Relaxed structures from a DFT study of these cases:
- an O vacancy with added H near the interface of SiO2 on the polar faces of GaN
- an O vacancy near the interface of SiO2 on the polar faces of GaN

They can include metastable forms and reference structures, such as a clean host or a free molecule. Learned potentials proposed many of the starting structures, and made any amorphous part.

A periodic cell (Ga79H7N75O72Si33, net moment 1 μB), relaxed in HSE06:
266
Lattice="11.4786 0 0 -0.4415 11.4701 0 0.483 -0.349 25.1699" pbc="T T T"
N 2.32 8.869 0.448
N 8.475 7.226 0.521
N 4.614 11.139 0.619
N 9.4 4.204 0.712
N 3.242 5.754 0.727
N 0.136 6.499 0.735
N 5.429 8.036 0.702
N 6.267 4.901 0.753
N 10.729 9.586 0.838
N 1.91 0.48 0.86
N 10.332 1.208 0.917
N 7.218 1.946 0.909
N 1.03 3.489 0.862
N 7.739 10.376 0.861
N 4.133 2.742 0.975
Ga 4.091 9.373 1.228
Ga 8.033 5.452 1.274
Ga 1.9 7.084 1.274
Ga 10.274 7.759 1.266
Ga 7.217 8.57 1.338
Ga 1.048 10.109 1.329
Ga 6.778 0.136 1.402
Ga 3.739 0.905 1.365
Ga 8.998 2.453 1.449
Ga 2.785 4.015 1.444
Ga 11.141 4.758 1.377
Ga 5.019 6.224 1.377
Ga 0.582 1.724 1.509
Ga 5.902 3.207 1.534
Ga 9.475 10.911 1.506
N 4.115 9.34 3.226
N 3.702 0.911 3.34
N 11.169 4.744 3.332
N 8.086 5.515 3.263
N 5.013 6.278 3.316
N 1.922 7.07 3.253
N 10.274 7.8 3.254
N 7.216 8.558 3.289
N 1.044 10.092 3.289
N 6.779 0.142 3.36
N 0.606 1.699 3.426
N 8.979 2.458 3.397
N 5.898 3.211 3.445
N 2.792 3.999 3.375
N 9.443 10.868 3.427
Ga 3.241 5.795 3.946
Ga 0.144 6.546 3.907
Ga 8.532 7.28 3.944
Ga 5.438 8.072 3.925
Ga 2.372 8.839 3.935
Ga 1.934 0.399 3.972
Ga 10.314 1.191 4.036
Ga 7.223 1.923 4.023
Ga 4.113 2.7 4.002
Ga 1.024 3.494 4.003
Ga 9.398 4.257 3.976
Ga 6.343 5.018 3.984
Ga 10.765 9.565 3.96
Ga 7.664 10.336 3.984
Ga 4.569 11.1 3.965
N 1.923 0.402 5.922
N 4.117 2.712 5.946
N 1.028 3.482 5.933
N 9.399 4.254 5.927
N 6.339 5.021 5.93
N 3.261 5.79 5.887
N 0.156 6.547 5.876
N 8.536 7.291 5.906
N 5.458 8.071 5.895
N 2.379 8.851 5.894
N 10.774 9.582 5.914
N 7.673 10.341 5.94
N 4.577 11.108 5.926
N 10.32 1.181 5.98
N 7.219 1.935 5.959
Ga 3.681 0.914 6.549
Ga 2.791 4.017 6.536
Ga 11.177 4.756 6.526
Ga 1.936 7.06 6.501
Ga 10.3 7.812 6.54
Ga 6.788 0.147 6.567
Ga 0.623 1.691 6.58
Ga 8.985 2.46 6.572
Ga 5.897 3.234 6.556
Ga 8.087 5.523 6.6
Ga 5.018 6.291 6.564
Ga 7.22 8.562 6.57
Ga 4.143 9.329 6.57
Ga 1.046 10.103 6.579
Ga 9.449 10.848 6.572
N 1.961 7.067 8.429
N 6.8 0.154 8.518
N 3.678 0.922 8.492
N 0.645 1.692 8.532
N 8.986 2.447 8.512
N 5.898 3.241 8.502
N 2.779 4.036 8.464
N 11.171 4.747 8.461
N 5.034 6.289 8.524
N 10.293 7.821 8.494
N 7.234 8.567 8.535
N 4.163 9.329 8.544
N 9.471 10.843 8.535
N 8.075 5.518 8.567
N 1.049 10.112 8.554
Ga 4.094 2.746 9.043
Ga 0.191 6.545 9
Ga 10.346 1.188 9.116
Ga 7.209 1.955 9.138
Ga 1.033 3.503 9.145
Ga 9.42 4.23 9.139
Ga 2.369 8.816 9.137
Ga 4.577 11.153 9.106
Ga 1.946 0.422 9.241
Ga 6.301 4.999 9.237
Ga 3.257 5.795 9.155
Ga 8.548 7.296 9.2
Ga 5.496 8.038 9.199
Ga 10.785 9.561 9.206
Ga 7.695 10.353 9.156
N 4.04 2.78 10.923
N 0.247 6.569 10.867
N 10.361 1.181 11.038
N 7.176 1.957 11.088
N 0.991 3.547 11.096
N 9.409 4.2 11.084
N 3.279 5.81 11.071
N 2.416 8.823 11.091
N 7.743 10.369 11.107
N 4.572 11.172 11.07
N 8.545 7.279 11.182
N 5.517 8.064 11.221
N 1.989 0.421 11.261
N 6.253 4.971 11.253
N 10.815 9.514 11.261
Ga 4.174 9.37 11.449
Ga 11.164 4.871 11.586
Ga 9.518 10.887 11.629
Ga 6.812 0.167 11.707
Ga 3.783 1.065 11.713
Ga 8.982 2.407 11.683
Ga 5.761 3.128 11.702
Ga 2.775 4.045 11.742
Ga 10.378 7.619 11.676
Ga 8.06 5.45 11.76
Ga 1.935 7.021 11.766
Ga 0.609 1.762 11.861
Ga 7.29 8.617 11.882
Ga 1.141 10.065 11.89
Ga 4.942 6.286 11.958
O 10.66 6.022 13.066
O 4.891 2.01 13.175
H 2.803 3.967 13.271
H 1.714 6.908 13.275
H 10.419 -0.116 13.385
O 8.81 1.837 13.414
O 6.099 11.16 13.406
O 8.208 5.273 13.548
O 7.423 8.901 13.688
O 1.344 9.703 13.659
O 4.747 6.397 13.784
Si 9.631 5.518 14.232
Si 9.566 0.808 14.35
Si 6.923 10.248 14.433
Si 4.933 2.36 14.781
O 6.038 3.564 14.866
O 10.137 4.145 14.904
Si 2.267 9.438 14.943
O 3.072 8.034 14.96
O 3.393 10.617 14.964
O 8.223 11.111 14.979
Si 3.87 6.632 15.12
O 3.489 2.856 15.306
O 2.776 5.42 15.298
O 9.632 6.723 15.311
O 10.542 1.556 15.386
O 5.383 1.11 15.693
O 0.96 3.384 15.665
O 5.896 10.071 15.679
Si 10.872 3.09 15.875
Si 2.46 3.952 15.904
O 7.346 5.76 16.027
Si 4.605 11.012 15.965
Si 6.745 4.24 16.158
O 1.409 9.52 16.293
Si 8.496 6.854 16.44
O 4.735 6.705 16.535
O 8.138 8.427 16.645
O 7.866 3.212 16.688
O 10.4 9.839 16.871
O 5.588 4.365 17.287
O 10.312 3.213 17.409
O 2.582 4.052 17.489
Si 0.397 9.559 17.518
Si 8.926 9.573 17.494
O 4.136 10.784 17.49
O 7.972 10.86 17.7
Si 5.23 5.852 17.846
O 9.08 6.396 17.873
Si 8.791 3.105 18.02
O 0.454 8.143 18.319
O 0.823 10.771 18.523
O 6.568 6.326 18.686
O 8.529 1.725 18.799
Si 2.689 4.804 18.896
O 4.024 5.728 18.909
Si 4.796 -0.209 19.02
Si 7.924 0.242 18.999
O 9.294 9.129 19.011
O 8.353 4.272 19.067
Si 8.105 5.878 19.06
O 6.336 0.24 19.157
O 1.409 5.759 19.153
O 3.913 1.125 19.276
Si 0.945 7.249 19.581
O 2.798 3.599 19.946
O 3.949 10.017 20
Si 1.119 -0.199 20.066
O 2.238 7.97 20.226
O 1.594 1.325 20.331
Si 3.06 2.053 20.3
O 8.07 11.011 20.342
Si 9.358 10.044 20.353
O 8.575 6.527 20.456
O 10.614 11.049 20.47
O 11.196 7.077 20.645
Si 2.81 9.312 20.926
O 1.584 10.358 21.033
Si 9.732 7.303 21.286
O 9.424 8.886 21.459
O 3.932 2.172 21.654
O 5.35 0.05 22.351
O 3.223 8.892 22.443
Si 4.827 1.49 22.798
O 9.637 6.737 22.823
O 5.727 8.978 23.427
O 6.04 2.265 23.549
O 4.945 4.51 23.505
O 1.125 7.663 23.546
O 9.811 2.245 23.628
O 11.074 4.612 23.555
O 2.35 5.063 23.575
O 1.137 1.186 23.75
O 8.379 4.415 23.651
O 6.981 6.58 23.672
O 7.805 -0.237 23.824
O 4.286 6.936 23.826
O 8.329 8.648 23.849
Si 2.309 8.702 23.789
Ga 5.617 10.721 23.791
O 9.923 10.661 23.841
Ga 0.784 5.908 23.945
O 1.7 10.215 23.877
O 3.71 1.065 23.961
Ga 6.617 4.016 23.968
Si 8.534 7.063 23.955
Ga 10.872 0.901 24.114
Si 9.811 3.782 24.059
Si 3.798 5.404 24.102
Si 5.749 7.579 24.105
Si 2.337 0.291 24.274
Si 8.46 10.18 24.264
H 1.521 3.086 25.011
H 11.155 9.357 24.993
H 7.678 1.559 25.055
H 4.694 2.406 25.13

A periodic cell (Ga79H7N75O72Si33, charge -1), relaxed in HSE06:
266
Lattice="11.4786 0 0 -0.4415 11.4701 0 0.483 -0.349 25.1699" pbc="T T T"
N 2.32 8.89 0.444
N 8.476 7.248 0.517
N 4.614 11.16 0.616
N 9.401 4.225 0.707
N 6.267 4.922 0.747
N 3.242 5.775 0.726
N 0.135 6.521 0.733
N 5.43 8.058 0.7
N 10.73 9.608 0.832
N 1.911 0.502 0.855
N 10.333 1.23 0.91
N 7.219 1.967 0.902
N 1.03 3.511 0.859
N 7.74 10.397 0.852
N 4.134 2.763 0.97
Ga 4.091 9.394 1.231
Ga 8.033 5.475 1.276
Ga 1.899 7.106 1.278
Ga 10.275 7.781 1.27
Ga 7.219 8.592 1.339
Ga 1.049 10.131 1.331
Ga 6.78 0.158 1.401
Ga 3.74 0.926 1.368
Ga 8.999 2.474 1.448
Ga 2.785 4.036 1.446
Ga 11.141 4.78 1.38
Ga 5.019 6.245 1.379
Ga 0.583 1.745 1.508
Ga 5.903 3.228 1.532
Ga 9.475 10.932 1.504
N 4.117 9.363 3.223
N 3.704 0.934 3.336
N 11.171 4.769 3.33
N 8.088 5.541 3.259
N 5.016 6.302 3.313
N 1.923 7.095 3.251
N 10.275 7.825 3.251
N 7.219 8.582 3.285
N 1.045 10.116 3.284
N 6.782 0.166 3.353
N 0.609 1.723 3.421
N 8.982 2.482 3.39
N 5.901 3.235 3.439
N 2.794 4.024 3.372
N 9.445 10.892 3.419
Ga 3.244 5.821 3.949
Ga 0.144 6.572 3.914
Ga 5.442 8.096 3.93
Ga 2.373 8.864 3.941
Ga 1.936 0.422 3.977
Ga 10.316 1.215 4.038
Ga 7.226 1.946 4.025
Ga 4.116 2.725 4.005
Ga 1.026 3.518 4.006
Ga 9.4 4.281 3.98
Ga 6.345 5.043 3.987
Ga 8.534 7.306 3.951
Ga 10.767 9.59 3.965
Ga 7.668 10.361 3.988
Ga 4.573 11.125 3.969
N 1.925 0.427 5.919
N 4.122 2.738 5.941
N 1.03 3.509 5.928
N 9.402 4.28 5.923
N 6.343 5.048 5.926
N 3.264 5.819 5.884
N 0.157 6.577 5.875
N 8.541 7.32 5.907
N 5.464 8.099 5.892
N 2.381 8.879 5.893
N 10.776 9.611 5.909
N 7.679 10.368 5.933
N 4.583 11.134 5.921
N 10.323 1.208 5.97
N 7.223 1.96 5.954
Ga 2.794 4.043 6.538
Ga 11.179 4.785 6.531
Ga 1.938 7.088 6.507
Ga 6.797 0.171 6.576
Ga 3.684 0.939 6.552
Ga 0.624 1.716 6.588
Ga 8.991 2.483 6.581
Ga 5.903 3.259 6.559
Ga 8.092 5.551 6.606
Ga 5.024 6.319 6.569
Ga 10.303 7.848 6.556
Ga 7.227 8.595 6.585
Ga 4.146 9.355 6.575
Ga 1.044 10.13 6.596
Ga 9.453 10.877 6.586
N 1.964 7.097 8.428
N 6.812 0.177 8.514
N 3.685 0.949 8.485
N 0.65 1.72 8.525
N 8.991 2.471 8.508
N 5.904 3.269 8.497
N 2.784 4.066 8.457
N 11.174 4.782 8.458
N 5.041 6.319 8.521
N 10.298 7.865 8.502
N 7.242 8.602 8.539
N 4.166 9.355 8.536
N 9.477 10.879 8.524
N 8.081 5.546 8.564
N 1.045 10.139 8.559
Ga 4.099 2.773 9.04
Ga 0.19 6.583 9.006
Ga 7.217 1.977 9.142
Ga 1.034 3.531 9.143
Ga 9.423 4.251 9.146
Ga 2.371 8.849 9.145
Ga 4.59 11.18 9.105
Ga 1.95 0.449 9.243
Ga 10.351 1.206 9.155
Ga 6.308 5.026 9.241
Ga 3.262 5.825 9.154
Ga 8.555 7.327 9.207
Ga 5.504 8.071 9.206
Ga 7.725 10.391 9.206
Ga 10.767 9.62 9.267
N 4.046 2.809 10.917
N 0.25 6.604 10.871
N 10.387 1.226 11.043
N 7.176 1.977 11.081
N 1.001 3.579 11.077
N 9.411 4.228 11.08
N 3.285 5.84 11.065
N 2.428 8.854 11.092
N 7.777 10.41 11.126
N 4.58 11.201 11.056
N 1.996 0.45 11.241
N 8.554 7.306 11.183
N 5.523 8.089 11.219
N 6.259 4.996 11.25
N 10.805 9.567 11.282
Ga 4.188 9.404 11.459
Ga 11.169 4.898 11.578
Ga 6.835 0.177 11.714
Ga 3.787 1.085 11.695
Ga 8.993 2.42 11.699
Ga 5.771 3.145 11.694
Ga 2.775 4.072 11.731
Ga 10.386 7.681 11.665
Ga 0.612 1.79 11.824
Ga 8.071 5.479 11.759
Ga 1.94 7.053 11.762
Ga 7.31 8.67 11.875
Ga 1.129 10.093 11.882
Ga 4.949 6.313 11.953
Ga 9.547 10.986 11.996
O 10.681 6.007 13.073
O 4.883 2.004 13.161
H 2.809 3.99 13.259
H 1.731 6.919 13.271
H 0.651 1.858 13.367
O 8.747 1.889 13.428
O 6.04 11.106 13.388
O 8.211 5.289 13.547
O 1.351 9.688 13.646
O 7.388 8.87 13.695
O 4.728 6.386 13.782
Si 9.572 0.696 14.151
Si 9.648 5.486 14.221
Si 6.909 10.236 14.425
Si 4.92 2.349 14.764
O 6.016 3.562 14.845
O 10.132 4.096 14.867
Si 2.26 9.427 14.934
O 3.059 8.019 14.982
O 3.38 10.607 14.959
O 8.183 11.114 14.965
Si 3.85 6.611 15.117
O 10.537 1.464 15.254
O 3.478 2.841 15.294
O 2.751 5.4 15.296
O 9.65 6.675 15.324
O 0.942 3.327 15.639
O 5.369 1.103 15.684
O 5.88 10.055 15.681
Si 10.848 2.974 15.782
Si 2.426 3.921 15.88
O 7.337 5.737 16.031
Si 4.598 11.003 15.951
Si 6.733 4.217 16.139
O 1.399 9.513 16.287
Si 8.497 6.826 16.426
O 4.722 6.672 16.534
O 8.133 8.399 16.623
O 7.842 3.18 16.664
O 10.388 9.825 16.861
O 10.298 3.096 17.332
O 5.578 4.33 17.275
O 2.548 4.026 17.471
Si 0.384 9.552 17.504
Si 8.908 9.554 17.466
O 4.116 10.779 17.478
O 7.941 10.825 17.689
Si 5.222 5.813 17.837
O 9.073 6.389 17.871
Si 8.793 3.052 17.97
O 0.448 8.14 18.317
O 0.807 10.764 18.514
O 6.56 6.27 18.692
O 8.505 1.695 18.784
Si 2.667 4.78 18.871
O 4.012 5.69 18.898
Si 4.774 -0.223 19.006
Si 7.901 0.215 18.981
O 8.389 4.233 19.024
Si 8.108 5.833 19.043
O 9.279 9.108 18.988
O 1.395 5.747 19.138
O 6.314 0.22 19.156
O 3.892 1.111 19.273
Si 0.935 7.235 19.57
O 2.763 3.58 19.932
O 3.927 10.006 19.99
Si 1.098 -0.219 20.058
O 2.229 7.946 20.227
O 1.577 1.303 20.34
Si 3.038 2.04 20.293
Si 9.337 10.019 20.329
O 8.049 10.986 20.327
O 8.573 6.474 20.45
O 10.593 11.026 20.461
O 11.187 7.061 20.637
Si 2.793 9.296 20.917
O 1.558 10.331 21.024
Si 9.717 7.278 21.27
O 9.396 8.859 21.434
O 3.921 2.175 21.641
O 5.342 0.06 22.35
O 3.216 8.892 22.436
Si 4.823 1.506 22.787
O 9.63 6.74 22.818
O 5.726 8.997 23.426
O 6.04 2.284 23.527
O 4.938 4.523 23.508
O 1.116 7.687 23.549
O 9.816 2.265 23.621
O 8.375 4.424 23.644
O 11.075 4.631 23.551
O 2.348 5.089 23.573
O 1.139 1.205 23.744
O 6.983 6.601 23.671
O 7.804 -0.219 23.814
O 4.29 6.952 23.824
Si 2.306 8.721 23.788
O 8.335 8.669 23.839
Ga 5.616 10.74 23.793
O 9.923 10.682 23.83
Ga 0.78 5.93 23.947
O 1.711 10.239 23.867
O 3.71 1.092 23.957
Ga 6.614 4.032 23.965
Si 8.535 7.084 23.952
Ga 10.875 0.92 24.111
Si 9.81 3.801 24.056
Si 3.796 5.424 24.104
Si 5.75 7.598 24.105
Si 2.34 0.314 24.271
Si 8.461 10.2 24.257
H 7.68 1.58 25.048
H 1.521 3.11 25.008
H 11.157 9.375 24.987
H 4.688 2.426 25.126

A periodic cell (Ga79H6N75O73Si33), relaxed in r2SCAN:
266
Lattice="11.4786 0 0 -0.4415 11.4701 0 0.483 -0.349 25.1699" pbc="T T T"
N 2.267 8.831 0.423
N 8.426 7.183 0.5
N 4.551 11.09 0.605
N 9.337 4.164 0.692
N 6.209 4.858 0.739
N 3.178 5.713 0.708
N 0.076 6.466 0.702
N 5.374 7.983 0.68
N 1.846 0.447 0.824
N 0.961 3.45 0.84
N 10.669 9.547 0.814
N 7.678 10.329 0.835
N 10.269 1.172 0.9
N 7.151 1.902 0.895
N 4.059 2.702 0.961
Ga 10.212 7.719 1.246
Ga 4.03 9.32 1.212
Ga 3.669 0.862 1.348
Ga 7.972 5.414 1.26
Ga 1.836 7.045 1.255
Ga 7.157 8.523 1.318
Ga 0.988 10.075 1.303
Ga 6.716 0.091 1.386
Ga 8.93 2.413 1.43
Ga 2.711 3.977 1.432
Ga 11.076 4.724 1.354
Ga 4.951 6.176 1.364
Ga 0.52 1.684 1.492
Ga 5.83 3.162 1.518
Ga 9.41 10.87 1.486
N 1.835 7.027 3.241
N 10.192 7.757 3.235
N 4.026 9.295 3.211
N 6.689 0.099 3.345
N 3.611 0.868 3.326
N 11.085 4.702 3.313
N 7.998 5.472 3.25
N 4.921 6.231 3.303
N 7.128 8.514 3.272
N 0.96 10.053 3.269
N 0.521 1.655 3.413
N 8.891 2.415 3.381
N 5.803 3.166 3.433
N 2.7 3.955 3.364
N 9.356 10.825 3.408
Ga 3.148 5.747 3.942
Ga 0.056 6.501 3.898
Ga 8.447 7.238 3.925
Ga 5.346 8.025 3.907
Ga 2.28 8.796 3.926
Ga 10.681 9.522 3.939
Ga 1.844 0.356 3.97
Ga 10.226 1.148 4.021
Ga 7.131 1.881 4.007
Ga 4.015 2.656 3.998
Ga 0.933 3.45 3.999
Ga 9.313 4.215 3.96
Ga 6.25 4.974 3.97
Ga 7.575 10.294 3.965
Ga 4.475 11.057 3.953
N 1.808 0.358 5.926
N 7.106 1.895 5.946
N 3.994 2.664 5.947
N 0.915 3.431 5.932
N 9.296 4.211 5.913
N 6.221 4.978 5.915
N 3.143 5.734 5.888
N 0.048 6.496 5.871
N 8.433 7.25 5.886
N 5.336 8.023 5.877
N 2.264 8.805 5.893
N 10.67 9.538 5.894
N 7.559 10.301 5.922
N 4.458 11.066 5.917
N 10.209 1.134 5.965
Ga 6.667 0.107 6.55
Ga 5.774 3.189 6.542
Ga 11.07 4.706 6.534
Ga 1.825 7.011 6.503
Ga 10.197 7.772 6.526
Ga 7.1 8.515 6.535
Ga 3.562 0.868 6.564
Ga 0.503 1.644 6.591
Ga 8.875 2.417 6.556
Ga 2.666 3.966 6.56
Ga 7.974 5.479 6.569
Ga 4.896 6.245 6.559
Ga 4.028 9.285 6.563
Ga 0.93 10.06 6.586
Ga 9.34 10.798 6.55
N 1.835 7.014 8.433
N 6.655 0.119 8.504
N 3.533 0.87 8.52
N 0.49 1.635 8.547
N 8.86 2.41 8.494
N 5.747 3.195 8.486
N 2.621 3.974 8.501
N 11.05 4.691 8.477
N 7.936 5.479 8.527
N 4.88 6.241 8.524
N 10.183 7.786 8.482
N 7.086 8.516 8.49
N 4.027 9.286 8.542
N 9.341 10.78 8.506
N 0.913 10.072 8.572
Ga 0.065 6.495 9.002
Ga 10.185 1.116 9.125
Ga 7.081 1.929 9.106
Ga 3.954 2.697 9.069
Ga 9.277 4.203 9.118
Ga 8.422 7.265 9.136
Ga 2.232 8.767 9.136
Ga 7.557 10.302 9.098
Ga 4.441 11.101 9.116
Ga 0.875 3.42 9.215
Ga 6.162 4.953 9.206
Ga 3.111 5.734 9.188
Ga 5.356 7.992 9.189
Ga 10.65 9.526 9.233
Ga 1.786 0.385 9.276
N 0.11 6.511 10.87
N 10.129 1.074 11.032
N 7.045 1.95 11.045
N 3.889 2.726 10.96
N 7.556 10.306 11.015
N 9.237 4.214 11.063
N 3.11 5.729 11.121
N 8.42 7.276 11.086
N 2.259 8.768 11.081
N 4.425 11.116 11.124
N 0.785 3.403 11.204
N 6.107 4.927 11.201
N 5.366 8.008 11.223
N 1.8 0.402 11.307
N 10.678 9.486 11.363
Ga 4.01 9.302 11.489
Ga 6.685 0.152 11.608
Ga 11.006 4.81 11.584
Ga 3.614 1.01 11.705
Ga 8.825 2.415 11.651
Ga 5.634 3.1 11.712
Ga 7.904 5.477 11.685
Ga 10.231 7.577 11.674
Ga 9.277 10.794 11.723
Ga 2.594 3.953 11.808
Ga 1.78 6.974 11.788
Ga 7.158 8.57 11.806
Ga 1.048 10.035 11.944
Ga 0.313 1.589 12.022
Ga 4.813 6.217 11.954
O 10.495 5.995 13.036
O 4.937 2.1 13.217
H 2.614 3.837 13.335
H 1.542 6.988 13.3
O 6.835 0.035 13.377
O 9.079 2.273 13.445
O 7.749 5.936 13.463
O 7.503 9.024 13.555
O 1.764 9.959 13.636
O 4.71 6.339 13.775
O 8.975 11.165 13.872
Si 10.191 1.25 13.986
O 8.392 4.762 14.105
Si 7.34 10.503 14.174
Si 9.831 5.507 14.425
Si 5.1 2.461 14.811
O 6.154 3.701 14.889
O 3.076 8.001 14.952
Si 2.582 9.536 14.962
O 3.938 10.456 14.986
O 10.651 4.322 15.099
Si 3.876 6.605 15.131
O 2.766 5.406 15.312
O 3.669 2.901 15.394
O 9.745 6.817 15.352
O 10.584 1.66 15.507
O 6.585 10.485 15.624
O 5.604 1.224 15.71
O 1.201 3.172 15.934
Si 5.087 11.095 15.948
Si 2.617 3.946 16.006
Si 11.086 3.113 16.078
Si 6.916 4.416 16.134
O 7.389 6.004 16.1
O 1.693 9.748 16.292
O 4.758 6.727 16.531
Si 8.612 7.015 16.484
O 8.097 3.45 16.682
O 8.347 8.605 16.678
O 10.637 9.939 16.861
O 5.782 4.471 17.317
Si 0.641 9.643 17.496
Si 9.176 9.711 17.538
O 4.611 10.789 17.469
O 10.478 3.302 17.577
O 2.833 4.181 17.561
O 8.264 11.036 17.74
Si 5.363 5.95 17.855
O 9.206 6.53 17.908
Si 8.914 3.267 18.08
O 0.659 8.18 18.229
O 1.037 10.797 18.572
O 6.681 6.501 18.688
O 8.607 1.891 18.847
Si 5.041 -0.179 19.018
Si 2.89 4.919 18.97
O 4.205 5.868 18.981
Si 8.139 0.367 19.055
O 8.45 4.425 19.124
Si 8.201 6.031 19.084
O 9.547 9.254 19.05
O 4.1 1.14 19.217
O 1.584 5.842 19.23
O 6.559 0.293 19.279
Si 1.069 7.34 19.57
O 3.052 3.688 19.982
O 4.137 10.036 19.972
Si 1.333 -0.087 20.08
O 1.75 1.468 20.214
Si 3.253 2.111 20.234
O 2.299 8.138 20.241
Si 9.585 10.149 20.413
O 8.32 11.146 20.388
O 8.642 6.696 20.479
O 11.284 7.16 20.601
O 10.854 11.131 20.554
Si 2.975 9.426 20.95
O 1.867 10.594 21.091
Si 9.845 7.394 21.309
O 9.6 8.984 21.517
O 4.066 2.161 21.621
O 5.334 -0.021 22.35
O 3.281 8.927 22.477
Si 4.847 1.433 22.806
O 9.702 6.753 22.825
O 5.737 8.919 23.406
O 4.889 4.413 23.514
O 11.043 4.556 23.538
O 2.3 5.01 23.545
O 1.132 7.616 23.468
O 6.055 2.19 23.588
O 9.742 2.204 23.606
O 8.342 4.4 23.617
O 6.97 6.533 23.639
O 1.085 1.163 23.709
O 7.761 -0.275 23.799
O 4.268 6.864 23.782
O 8.317 8.609 23.807
Si 2.284 8.682 23.758
O 1.621 10.175 23.849
O 9.885 10.632 23.825
Ga 5.579 10.651 23.8
O 3.663 1.029 23.914
Ga 0.738 5.875 23.911
Si 8.528 7.024 23.921
Si 9.764 3.742 24.037
Ga 6.584 3.969 23.962
Ga 10.822 0.873 24.096
Si 3.749 5.343 24.08
Si 5.723 7.516 24.078
Si 2.283 0.259 24.229
Si 8.419 10.141 24.234
H 7.598 1.52 25.038
H 1.454 3.049 24.986
H 11.094 9.321 24.967
H 4.613 2.379 25.115
